Relaxed surfaces of NaSn4Se8 (P-3m1)

Miller indices refer to the conventional cell with roughly a = 7.7 Å, c = 6.9 Å. A slab's termination, or an adsorbate's site, needn't be the most stable one. Unless it was free, the lattice is the bulk crystal's, which may come from another functional.

A (0001) slab (4 Na, 32 Se and 16 Sn atoms), relaxed in r2SCAN+rVV10:
52
Lattice="7.7096 0 0 0 13.3535 0 0 0 28.8711" pbc="T T F"
Na 0 0.003 7.553
Se 0 2.26 9.335
Se 1.922 5.547 9.309
Se 5.788 5.547 9.309
Se 3.855 8.912 9.304
Se 1.957 12.24 9.332
Se 5.752 12.24 9.332
Se 3.855 2.233 9.391
Se 0 8.9 9.36
Sn 3.855 6.679 10.834
Sn 1.927 3.375 10.938
Sn 5.782 3.375 10.938
Sn 0 6.642 10.891
Sn 1.945 9.993 10.913
Sn 5.765 9.993 10.913
Sn 0 0.002 10.957
Sn 3.855 0.022 10.967
Se 1.942 1.144 12.537
Se 5.768 1.144 12.537
Se 0 4.451 12.513
Se 3.855 4.47 12.509
Se 1.921 7.779 12.479
Se 5.789 7.779 12.479
Se 0 11.086 12.506
Se 3.855 11.131 12.489
Na 3.855 6.72 14.42
Na 0 13.31 14.451
Se 1.913 5.533 16.334
Se 5.796 5.533 16.334
Se 0 2.207 16.362
Se 3.855 2.225 16.358
Se 0 8.899 16.382
Se 3.855 8.944 16.365
Se 1.934 12.251 16.392
Se 5.776 12.251 16.392
Sn 1.928 3.301 17.933
Sn 5.782 3.301 17.933
Sn 0 6.655 17.905
Sn 3.855 6.675 17.914
Sn 3.855 0.035 17.98
Sn 1.91 10.037 17.958
Sn 5.799 10.037 17.958
Sn 0 13.352 18.037
Se 0 4.444 19.48
Se 3.855 4.417 19.536
Se 1.897 7.79 19.539
Se 5.812 7.79 19.539
Se 3.855 11.13 19.511
Se 1.933 1.13 19.562
Se 5.776 1.13 19.562
Se 0 11.118 19.567
Na 3.855 6.674 21.318

A (0001) slab (2 Na, 16 Se and 8 Sn atoms), relaxed in r2SCAN+rVV10 with the first 9 atoms held:
26
Lattice="7.7096 0 0 -3.8548 6.6767 0 0 0 26.953" pbc="T T F"
Sn 0 0 10.923
Sn 3.855 0 10.923
Sn -1.927 3.338 10.923
Sn 1.927 3.338 10.923
Se 1.941 1.12 12.517
Se 5.769 1.12 12.517
Se 3.855 4.436 12.517
Se 0 4.451 12.487
Na 0 0 14.436
Na 0 0 7.581
Se 3.855 2.226 9.34
Se 0 2.256 9.289
Se -1.901 5.549 9.289
Se 1.901 5.549 9.289
Se 0 2.23 16.349
Se 3.855 2.226 16.315
Se -1.924 5.562 16.349
Se 1.924 5.562 16.349
Sn 3.855 0.024 17.918
Sn 1.948 3.326 17.918
Sn 5.762 3.326 17.918
Sn 0 0 17.994
Se 0 4.451 19.444
Se 1.943 1.122 19.506
Se 5.766 1.122 19.506
Se 3.855 4.433 19.506

A (01-12) slab (4 Na, 32 Se and 16 Sn atoms), relaxed in r2SCAN+rVV10 with the first 19 atoms held:
52
Lattice="7.7096 0 0 0 15.0889 0 0 0 28.1447" pbc="T T F"
Sn 1.927 12.134 12.073
Sn 5.782 12.134 12.073
Se 1.914 7.446 12.738
Se 5.795 7.446 12.738
Se 3.855 13.848 12.94
Se 0 13.848 12.973
Na 0 1.636 13.628
Sn 0 9.18 13.628
Sn 3.855 9.18 13.628
Se 0 4.512 14.282
Se 3.855 4.512 14.316
Se 1.914 10.914 14.517
Se 5.795 10.914 14.517
Sn 1.927 6.226 15.182
Sn 5.782 6.226 15.182
Se 1.941 1.537 15.847
Se 5.769 1.537 15.847
Se 0 7.939 16.048
Se 3.855 7.939 16.082
Na 0 14.186 7.638
Se 0 2.029 7.761
Se 3.855 1.42 8.236
Se 3.855 4.886 8.964
Sn 1.872 3.169 9.301
Sn 5.838 3.169 9.301
Se 2.032 13.324 9.609
Se 5.677 13.324 9.609
Se 0 4.893 9.992
Sn 3.855 0.017 10.501
Na 3.855 7.284 10.531
Sn 0 0.078 10.596
Se 0 10.417 11.21
Se 3.855 10.359 11.2
Se 2.088 1.857 11.547
Se 5.621 1.857 11.547
Sn 3.855 3.309 16.743
Sn 0 3.317 16.773
Na 3.855 10.725 16.867
Se 0 13.715 17.196
Se 3.855 13.701 17.28
Se 1.933 5.009 17.63
Se 5.777 5.009 17.63
Sn 1.903 0.317 18.246
Sn 5.807 0.317 18.246
Se 3.855 1.956 19.134
Se 0 1.986 19.171
Se 1.992 10.661 19.297
Se 5.718 10.661 19.297
Sn 0 12.38 19.444
Sn 3.855 12.504 19.636
Se 1.877 14.099 20.621
Se 5.833 14.099 20.621

A (01-11) slab (3 Na, 24 Se and 12 Sn atoms), relaxed in r2SCAN+rVV10 with the first 13 atoms held:
39
Lattice="7.7096 0 0 3.8548 9.6921 0 0 0 27.5087" pbc="T T F"
Se 5.795 7.764 12.25
Se 9.624 7.764 12.25
Sn 0 0 12.536
Sn 3.855 0 12.536
Se 1.941 1.928 12.823
Se 5.769 1.928 12.823
Se 3.855 5.492 14.685
Se 7.71 5.48 14.653
Na 7.71 2.546 14.956
Sn 5.782 7.392 14.956
Sn 9.637 7.392 14.956
Se 7.71 9.293 15.227
Se 3.855 9.304 15.259
Se 1.883 2.818 7.471
Se 5.827 2.818 7.471
Se 5.721 6.5 7.647
Se 9.698 6.5 7.647
Sn 3.855 4.65 7.905
Sn 7.71 4.814 8.051
Se 3.855 0.475 9.825
Se 7.71 0.466 9.794
Na 3.855 7.239 9.958
Sn 1.925 2.341 10.14
Sn 5.785 2.341 10.14
Se 3.855 4.269 10.527
Se 7.71 4.255 10.608
Se 1.969 3.126 17.075
Se 5.741 3.126 17.075
Sn 3.855 5.106 17.382
Sn 7.71 5.122 17.395
Se 5.76 7.018 17.694
Se 9.659 7.018 17.694
Sn 1.917 2.732 19.678
Sn 5.793 2.732 19.678
Na 7.71 7.898 19.749
Se 7.71 1.021 20.13
Se 3.855 4.657 20.072
Se 7.71 4.729 20.117
Se 3.855 1.035 20.281
